Relaxed crystal structures

BaPt2SnBi (P21/m), relaxed in r2SCAN+rVV10:
{"group": "P2_1/m", "cell": {"a": 4.972, "b": 4.817, "c": 10.408, "beta": 92.81}, "sites": [["Ba", "2e", 0.2381, 0.25, 0.2439], ["Pt", "2e", 0.2666, 0.25, 0.6379], ["Pt", "2e", 0.8193, 0.25, 0.0033], ["Sn", "2e", 0.3054, 0.25, 0.8952], ["Bi", "2e", 0.7535, 0.25, 0.5015]]}

RbPtSn2 (Cmcm), relaxed in r2SCAN+rVV10:
{"group": "Cmcm", "cell": {"a": 4.357, "b": 13.454, "c": 7.75}, "sites": [["Rb", "4c", 0, 0.0406, 0.25], ["Pt", "4c", 0, 0.7753, 0.25], ["Sn", "8f", 0, 0.3293, 0.0509]]}

Ca2Pt2Sn (C2/c), relaxed in r2SCAN+rVV10:
{"group": "C2/c", "cell": {"a": 9.916, "b": 5.633, "c": 8.196, "beta": 103.35}, "sites": [["Ca", "8f", 0.1505, 0.1453, 0.1501], ["Pt", "8f", 0.1336, 0.3647, 0.4984], ["Sn", "4e", 0, 0.6497, 0.25]]}

La3PtSn (Pnma), relaxed in r2SCAN+rVV10:
{"group": "Pnma", "cell": {"a": 8.373, "b": 4.812, "c": 15.269}, "sites": [["La", "4c", 0.0277, 0.25, 0.1051], ["La", "4c", 0.1356, 0.25, 0.5125], ["La", "4c", 0.3186, 0.25, 0.7794], ["Pt", "4c", 0.1779, 0.25, 0.9403], ["Sn", "4c", 0.4098, 0.25, 0.1767]]}

La3PtSn (Pnma), relaxed in r2SCAN+rVV10:
{"group": "Pnma", "cell": {"a": 12.28, "b": 4.499, "c": 11.39}, "sites": [["La", "4c", 0.3863, 0.25, 0.453], ["La", "4c", 0.0467, 0.25, 0.3459], ["La", "4c", 0.2242, 0.25, 0.7076], ["Pt", "4c", 0.4985, 0.25, 0.6767], ["Sn", "4c", 0.3159, 0.25, -0.0037]]}

Pt2CuSn4 (R-3m), relaxed in r2SCAN+rVV10:
{"group": "R-3m", "cell": {"a": 4.35, "c": 26.928}, "sites": [["Cu", "3a", 0, 0, 0], ["Pt", "6c", 0, 0, 0.2347], ["Sn", "6c", 0, 0, 0.1306], ["Sn", "6c", 0, 0, 0.3794]]}

LiPt2Sn4 (R-3m), no spin, relaxed in r2SCAN+rVV10:
{"group": "R-3m", "cell": {"a": 4.694, "c": 22.299}, "sites": [["Li", "3a", 0, 0, 0], ["Pt", "6c", 0, 0, 0.2562], ["Sn", "6c", 0, 0, 0.1286], ["Sn", "6c", 0, 0, 0.3814]]}

K2Pt2Sn (C2/c), relaxed in r2SCAN+rVV10:
{"group": "C2/c", "cell": {"a": 9.913, "b": 6.75, "c": 7.944, "beta": 99.78}, "sites": [["K", "8f", 0.1394, 0.1207, 0.1287], ["Pt", "8f", 0.1411, 0.3519, 0.5071], ["Sn", "4e", 0, 0.5602, 0.25]]}

K2Pt2Sn (Immm), relaxed in r2SCAN+rVV10:
{"group": "Immm", "cell": {"a": 4.251, "b": 5.675, "c": 10.832}, "sites": [["K", "4i", 0, 0, 0.2906], ["Pt", "4g", 0, 0.272, 0], ["Sn", "2b", 0, 0.5, 0.5]]}

La3PtSn (Pnma), relaxed in r2SCAN:
{"group": "Pnma", "cell": {"a": 8.462, "b": 4.827, "c": 15.362}, "sites": [["La", "4c", 0.0286, 0.25, 0.1048], ["La", "4c", 0.1366, 0.25, 0.5118], ["La", "4c", 0.317, 0.25, 0.7811], ["Pt", "4c", 0.177, 0.25, 0.9408], ["Sn", "4c", 0.4098, 0.25, 0.1768]]}
